Relaxed point defects in Ti4Hf5N10 (P2/m)

Each is one defect in a periodic cell, named by the atoms that it adds and removes. Nearby atoms may have rearranged, and its site needn't be the most stable one. Unless it was free, the lattice is the bulk crystal's, which may come from another functional.

One interstitial He atom (HeHf20N40Ti16), relaxed in r2SCAN with the lattice free:
77
Lattice="7.6694 6.2218 0.0454 -15.3388 0 -0.0907 5.2909 0 8.9902" pbc="T T T"
Hf -10.102 1.54 0.779
Hf -2.443 1.545 0.832
Hf -2.432 4.653 0.824
Hf 5.226 4.649 0.877
N -6.057 1.542 1.056
N 1.612 1.542 1.101
N -6.057 4.652 1.056
N 1.613 4.652 1.102
N -8.916 3.098 1.754
Ti -5.017 3.101 1.802
N -1.247 3.096 1.799
Ti 2.653 3.093 1.848
Ti -5.019 6.208 1.797
N -1.245 6.208 1.796
Ti 2.657 6.208 1.849
N 6.387 6.208 1.895
Hf -7.582 1.542 2.537
N -11.359 1.541 2.633
Hf 0.084 1.544 2.6
Hf -7.585 4.65 2.554
Hf 0.088 4.652 2.582
N -3.692 1.543 2.681
N -3.69 4.653 2.678
N 3.977 4.651 2.726
N -6.298 3.098 3.505
N 1.373 6.208 3.55
Ti -2.452 3.094 3.64
N 1.372 3.096 3.551
Ti -2.45 6.208 3.636
N 9.04 6.208 3.598
Ti 5.218 3.1 3.686
Ti 5.217 6.208 3.691
N -8.858 1.542 4.414
Hf -5.027 1.545 4.442
Hf -5.027 4.655 4.442
N -1.195 1.542 4.47
Hf 2.643 1.539 4.488
Hf 2.643 4.649 4.488
N -1.189 4.652 4.46
N 6.474 4.652 4.516
Ti -7.602 3.094 5.244
Ti 0.067 3.1 5.29
Ti 0.068 6.208 5.285
Ti 7.735 6.208 5.339
N -3.756 3.098 5.379
N 3.913 3.096 5.425
N -3.755 6.208 5.378
N 3.912 6.208 5.426
N -6.362 1.543 6.204
N 1.308 4.651 6.249
Hf -2.472 1.542 6.348
N 1.305 1.541 6.252
Hf -2.469 4.65 6.33
N 8.975 4.653 6.297
Hf 5.201 1.544 6.376
Hf 5.198 4.652 6.394
Ti -5.037 3.101 7.083
N -1.137 3.098 7.131
Ti 2.632 3.093 7.128
N -1.102 6.208 7.08
Ti 2.628 6.208 7.126
N 6.532 3.096 7.176
N 6.53 6.208 7.18
Ti 10.304 6.208 7.179
N -3.997 1.542 7.829
N -3.996 4.652 7.829
N 3.673 1.542 7.875
N 3.672 4.652 7.874
Hf -7.611 1.545 8.053
Hf 0.048 1.54 8.106
Hf 0.059 4.649 8.098
Hf 7.717 4.653 8.151
N -6.216 3.097 8.915
He -2.381 6.208 8.938
N 1.453 3.097 8.96
N 1.454 6.208 8.96
N 9.122 6.208 9.006
